Relaxed surfaces of ScInS3 (Fddd)

Miller indices refer to the conventional cell with roughly a = 10.5 Å, b = 7.4 Å, c = 22.2 Å. A slab's termination, or an adsorbate's site, needn't be the most stable one. Unless it was free, the lattice is the bulk crystal's, which may come from another functional.

A (100) slab (8 In, 24 S and 8 Sc atoms), relaxed in r2SCAN:
40
Lattice="7.4857 0 0 -3.7428 11.1064 0 0 0 23.1958" pbc="T T F"
S 0.25 1.731 7.139
S 3.493 9.375 7.139
S 0.145 5.529 7.474
S 3.598 5.577 7.474
S 3.691 1.754 7.633
S 0.052 9.352 7.633
Sc 1.846 3.73 7.712
Sc 1.897 7.377 7.712
In 5.748 0.169 7.775
In -2.005 10.938 7.775
In -0.035 5.546 10.019
In 3.778 5.56 10.019
Sc 3.751 1.799 10.229
S 1.923 3.722 10.197
S 1.82 7.384 10.197
Sc -0.008 9.307 10.229
S 5.536 0.008 10.323
S -1.793 11.099 10.323
S 5.57 3.74 10.355
S -1.827 7.366 10.355
S 3.787 1.813 12.841
S -0.044 9.294 12.841
S 3.821 5.545 12.873
S -0.078 5.561 12.873
S -0.051 1.831 12.998
Sc 5.606 3.754 12.967
Sc -1.863 7.352 12.967
S 3.794 9.275 12.998
In 1.907 0.007 13.177
In 1.836 11.1 13.177
In 3.609 5.385 15.42
In 0.134 5.722 15.42
Sc 0.025 1.823 15.484
Sc 3.717 9.283 15.484
S 5.666 3.799 15.562
S -1.924 7.307 15.562
S 1.726 0.024 15.722
S 2.017 11.083 15.722
S 1.621 3.822 16.057
S 2.122 7.284 16.057

A (013) slab (16 In, 48 S and 16 Sc atoms), relaxed in r2SCAN:
80
Lattice="10.7829 0 0 0 15.7934 0 0 0 22.9289" pbc="T T F"
S 8.268 6.801 6.908
S 10.602 14.698 6.908
S 2.383 1.211 7.179
S 5.705 9.108 7.179
S 0.114 3.89 7.47
S 5.244 4.217 7.519
S 2.476 6.312 7.464
S 7.973 11.786 7.47
S 2.843 12.114 7.519
S 5.611 14.208 7.464
S 8.156 1.262 7.573
Sc 10.66 1.329 7.645
Sc 8.21 9.226 7.645
S 10.714 9.159 7.573
Sc 2.702 3.749 7.72
In 10.715 6.632 7.701
Sc 5.385 11.646 7.72
In 8.155 14.528 7.701
In 5.916 6.654 7.809
In 2.172 14.55 7.809
Sc 2.658 6.518 9.978
Sc 5.429 14.415 9.978
Sc 8.064 1.313 10.108
In 5.416 3.922 10.071
In 10.739 3.909 10.085
Sc 0.023 9.209 10.108
In 2.671 11.818 10.071
In 8.131 11.805 10.085
S 10.673 1.321 10.16
S 2.642 3.942 10.158
S 8.106 3.861 10.211
S 0.07 6.514 10.232
S 5.242 6.526 10.242
S 8.197 9.218 10.16
S 5.445 11.839 10.158
S 10.764 11.758 10.211
S 2.845 14.423 10.242
S 8.017 14.411 10.232
S 5.486 1.261 10.258
S 2.601 9.158 10.258
S 8.106 1.288 12.718
S 5.486 3.889 12.671
S 2.845 6.52 12.686
S 8.017 6.532 12.697
S 10.764 9.185 12.718
S 2.601 11.785 12.671
S 0.07 14.429 12.697
S 5.242 14.416 12.686
S 2.642 1.207 12.771
In 10.739 1.241 12.844
Sc 8.064 3.837 12.821
S 10.673 3.828 12.768
S 5.445 9.104 12.771
In 8.131 9.137 12.844
Sc 0.023 11.733 12.821
S 8.197 11.725 12.768
In 5.416 1.228 12.858
In 2.671 9.124 12.858
Sc 5.429 6.528 12.951
Sc 2.658 14.424 12.951
In 2.172 6.392 15.12
In 5.916 14.289 15.12
Sc 2.702 1.4 15.209
In 8.155 6.414 15.228
Sc 5.385 9.297 15.209
In 10.715 14.311 15.228
Sc 10.66 3.82 15.284
Sc 8.21 11.717 15.284
S 5.244 0.932 15.41
S 8.156 3.887 15.356
S 2.843 8.829 15.41
S 10.714 11.784 15.356
S 0.114 1.26 15.459
S 5.611 6.734 15.465
S 7.973 9.156 15.459
S 2.476 14.631 15.465
S 2.383 3.938 15.75
S 5.705 11.835 15.75
S 10.602 6.245 16.021
S 8.268 14.142 16.021

A (311) slab (16 In, 48 S and 16 Sc atoms), relaxed in r2SCAN with the first 30 atoms held:
80
Lattice="11.7201 0 0 3.5858 11.9285 0 0 0 27.7735" pbc="T T F"
Sc 10 0.517 11.621
S 7.625 5.891 11.92
In 13.492 5.971 11.88
S 11.177 11.41 12.029
Sc 5.306 11.411 12.145
Sc 5.335 4.899 12.422
S 11.184 4.901 12.539
S 14.736 10.42 12.647
In 8.869 10.34 12.688
Sc 8.775 3.865 12.946
S 2.926 3.958 13.016
S 6.553 9.371 13.296
S 6.485 2.873 13.449
In 12.339 2.794 13.489
S 10.022 1.731 13.911
S 9.948 8.252 13.862
S 13.485 7.11 14.325
In 7.632 7.189 14.284
S 1.698 0.612 14.478
S 5.324 6.025 14.757
Sc 11.195 6.118 14.827
S 8.821 11.492 15.126
In 14.687 11.571 15.086
S 8.786 5.082 15.235
Sc 2.915 5.084 15.351
Sc 6.531 10.5 15.629
S 12.38 10.502 15.745
In 6.479 4.012 15.894
S 12.345 4.092 15.854
Sc 9.971 9.466 16.153
S 10.991 8.794 7.481
S 2.632 0.873 7.66
S 2.963 7.834 7.979
S 6.746 6.513 8.088
In 8.989 7.611 8.371
S 6.301 0.401 8.688
Sc 12.382 6.923 8.678
S 10.17 5.522 8.844
In 0.722 0.245 8.901
Sc 4.136 5.998 9.152
S 13.661 11.313 9.234
Sc 7.61 11.512 9.272
S 1.918 4.918 9.512
In 7.798 4.813 9.585
Sc 11.068 10.299 9.553
S 5.392 10.125 9.945
S 5.418 3.847 10.03
In 2.969 9.1 10.219
S 8.788 9.36 10.198
S 8.75 2.635 10.643
S 12.353 8.196 10.817
In 6.43 1.562 10.994
S 0.562 1.534 11.114
S 4.152 7.017 11.413
S 4.069 0.506 11.613
S 4.182 9.477 16.161
S 4.098 2.966 16.361
S 7.689 8.449 16.66
In 13.541 8.421 16.779
S 7.618 1.787 16.956
S 11.221 7.348 17.13
S 11.182 0.623 17.575
In 5.281 0.883 17.554
S 2.833 6.136 17.744
S 6.444 11.787 17.829
In 12.173 5.17 18.189
Sc 12.489 11.612 18.22
S 6.332 5.065 18.261
Sc 4.227 10.399 18.502
S 9.895 10.599 18.54
Sc 4.115 3.985 18.621
S 9.8 4.461 18.929
In 7.529 9.738 18.872
Sc 7.588 3.06 19.095
S 13.669 9.582 19.086
In 10.981 2.372 19.403
S 1.505 3.47 19.686
S 5.288 2.149 19.795
S 5.619 9.11 20.114
S 8.98 1.189 20.293
